Relaxed structures: Fm-3m SnTe(110) on F-43m InSb(110)

1 cell of SnTe(110) on 1 of InSb(110), with [1-10] along [1-10]; the film is strained by +3.0% and +3.0% in the plane and −2.2% along its normal. The learned potential PET-MAD placed the film on the substrate, for up to three pairs of terminations. DFT then relaxed up to 6 Å on each side of the interface, with the rest of the substrate held and the rest of the film rigid, and the same atoms of each slab alone.

The interface (10 In, 10 Sb, 10 Sn and 10 Te atoms), relaxed in r2SCAN+rVV10:
40
Lattice="4.6157 0 0 0 6.5275 0 0 0 57.6" pbc="T T F"
Sb 0 5.098 7.24
In 2.305 3.734 8.057
In 0.006 6.472 9.741
Sb 2.314 1.583 9.835
In 2.308 3.264 12.109
Sb 0 4.896 12.109
In 0 0 14.417
Sb 2.308 1.632 14.417
In 2.308 3.264 16.725
Sb 0 4.896 16.725
In 0 0 19.033
Sb 2.308 1.632 19.033
In 2.308 3.264 21.341
Sb 0 4.896 21.341
In 0 0 23.648
Sb 2.308 1.632 23.648
Sb 4.608 4.83 25.893
In 2.3 3.206 26.004
In 0.009 0.12 28.013
Sb 2.314 1.783 28.425
Sn 0.064 2.435 30.743
Te 0.033 5.409 30.664
Te 2.337 2.209 32.815
Sn 2.346 5.648 32.772
Te 0.029 5.427 35.03
Sn 0.057 2.412 35.086
Te 2.337 2.24 37.231
Sn 2.337 5.503 37.231
Sn 0.029 2.24 39.423
Te 0.029 5.503 39.423
Te 2.337 2.24 41.614
Sn 2.337 5.503 41.614
Sn 0.029 2.24 43.805
Te 0.029 5.503 43.805
Te 2.337 2.24 45.997
Sn 2.337 5.503 45.997
Sn 0.033 2.235 48.4
Te 0.028 5.416 48.372
Sn 2.338 5.725 50.324
Te 2.339 2.099 50.388

The strained slab of Fm-3m SnTe(110) alone (10 Sn and 10 Te atoms), relaxed in r2SCAN+rVV10:
20
Lattice="4.6157 0 0 0 6.5275 0 0 0 33.6" pbc="T T F"
Te 0.026 5.459 6.929
Sn 0.025 2.578 7.057
Sn 2.333 5.611 8.917
Te 2.334 2.254 9.007
Te 0.028 5.444 11.336
Sn 0.03 2.498 11.403
Te 2.335 2.273 13.492
Sn 2.335 5.537 13.492
Sn 0.028 2.273 15.683
Te 0.028 5.537 15.683
Te 2.335 2.273 17.874
Sn 2.335 5.537 17.874
Sn 0.028 2.273 20.066
Te 0.028 5.537 20.066
Te 2.335 2.273 22.257
Sn 2.335 5.537 22.257
Te 0.026 5.45 24.633
Sn 0.032 2.269 24.66
Te 2.337 2.133 26.648
Sn 2.336 5.758 26.584
